Relaxed surfaces of AgHg2GaTe4 (I-42m)

Miller indices refer to the conventional cell with roughly a = 6.5 Å, c = 13.0 Å. A slab's termination, or an adsorbate's site, needn't be the most stable one. Unless it was free, the lattice is the bulk crystal's, which may come from another functional.

A (001) slab (2 Ag, 2 Ga, 4 Hg and 8 Te atoms), relaxed in r2SCAN+rVV10:
16
Lattice="6.4205 0 0 0 6.4205 0 0 0 26.969" pbc="T T F"
Hg 0 3.21 8.618
Te 1.992 1.489 8.772
Te 4.429 4.932 8.772
Ag 0 0 10.177
Ga 3.21 3.21 10.406
Te 4.876 1.727 11.822
Te 1.544 4.693 11.822
Hg 3.21 0 13.235
Hg 0 3.21 13.734
Te 1.666 1.483 15.147
Te 4.755 4.938 15.147
Ga 0 0 16.563
Ag 3.21 3.21 16.792
Te 5.202 1.722 18.197
Te 1.218 4.699 18.197
Hg 3.21 0 18.352

A (001) slab with H added as an adsorbate (2 Ag, 2 Ga, 1 H, 4 Hg and 8 Te atoms, net moment 1 μB), relaxed in r2SCAN+rVV10 with the first 11 atoms held:
17
Lattice="6.4205 0 0 0 6.4205 0 0 0 26.969" pbc="T T F"
Hg 0 3.21 7.368
Te 1.992 1.489 7.522
Te 4.429 4.932 7.522
Ag 0 0 8.927
Ga 3.21 3.21 9.156
Te 4.876 1.727 10.572
Te 1.544 4.693 10.572
Hg 3.21 0 11.985
Hg 0 3.21 12.484
Te 1.666 1.483 13.897
Te 4.755 4.938 13.897
Ga 6.411 6.42 15.265
Ag 3.082 3.331 15.565
H 5.596 1.144 16.149
Te 1.135 4.813 16.98
Hg 2.9 0.323 17.396
Te 4.653 2.281 17.646

A (001) slab with H added as an adsorbate (2 Ag, 2 Ga, 1 H, 4 Hg and 8 Te atoms), relaxed in r2SCAN+rVV10 with the first 11 atoms held:
17
Lattice="6.4205 0 0 0 6.4205 0 0 0 26.969" pbc="T T F"
Hg 0 3.21 7.368
Te 1.992 1.489 7.522
Te 4.429 4.932 7.522
Ag 0 0 8.927
Ga 3.21 3.21 9.156
Te 4.876 1.727 10.572
Te 1.544 4.693 10.572
Hg 3.21 0 11.985
Hg 0 3.21 12.484
Te 1.666 1.483 13.897
Te 4.755 4.938 13.897
H 2.882 2.843 14.243
Ga 6.346 0.014 15.447
Ag 3.411 3.582 15.877
Te 5.165 1.784 17.101
Te 1.144 4.691 17.095
Hg 3.157 0.032 17.156
